Relaxed structures from a DFT study of the aqueous cleavage of the Si-N bond of Si(OH)3-NH2 (a cluster model of silicon nitride) by acid hydrolysis with H3O⁺; 1 further explicit water

They can include metastable forms and fragments. Learned potentials proposed many of the starting structures.

The reactants' complex (10 H, 1 N, 5 O and 1 Si atoms, charge +1, singlet), relaxed in B3LYP-D4 in a continuum of water:
17
pbc="F F F"
O 1.315 -0.737 0.104
Si 0.056 -0.716 1.1
O 0.246 -1.911 2.172
O -1.411 -0.631 0.46
N 0.241 0.831 2.09
O 1.082 0.399 -2.304
O -1.678 0.464 -1.901
H 1.275 -0.312 -0.797
H -0.455 -2.151 2.797
H -1.568 -0.219 -0.449
H 1.139 0.871 2.593
H 0.199 1.678 1.505
H 1.427 -0.14 -3.035
H 1.521 1.261 -2.395
H -0.497 0.937 2.802
H -0.742 0.473 -2.207
H -2.151 -0.099 -2.535

The products' complex (10 H, 1 N, 5 O and 1 Si atoms, charge +1, singlet), relaxed in B3LYP-D4 in a continuum of water:
17
pbc="F F F"
O -0.776 -1.363 -0.174
Si -1.074 -0.605 1.228
O -0.102 -1.028 2.472
O -2.606 -0.943 1.684
N 0.851 1.792 -1.199
O 1.53 -0.954 -1.567
O -0.809 1 0.973
H 0.079 -1.24 -0.657
H -0.178 -1.916 2.853
H -3.321 -0.863 1.035
H 0.208 1.662 -0.389
H 1.623 2.416 -0.938
H 1.534 -1.356 -2.451
H 1.222 0.854 -1.461
H 2.343 -1.27 -1.14
H 0.34 2.199 -1.99
H -0.864 1.615 1.721

An intermediate (10 H, 1 N, 5 O and 1 Si atoms, charge +1, singlet), relaxed in B3LYP-D4 in a continuum of water:
17
pbc="F F F"
O -0.061 -0.941 1.238
Si 0.309 -0.613 -0.335
O -0.889 -0.154 -1.376
O 1.853 -0.766 -0.892
N -0.028 -2.435 -0.783
O 0.675 1.227 0.16
O -1.087 2.376 1.647
H 0.059 -0.256 1.912
H -1.082 0.791 -1.461
H 2.475 -0.038 -0.751
H 0.102 -2.619 -1.784
H 0.595 -3.078 -0.282
H -0.988 -2.718 -0.555
H -0.019 1.729 0.717
H 0.985 1.834 -0.534
H -1.977 2.345 1.259
H -0.92 3.317 1.821
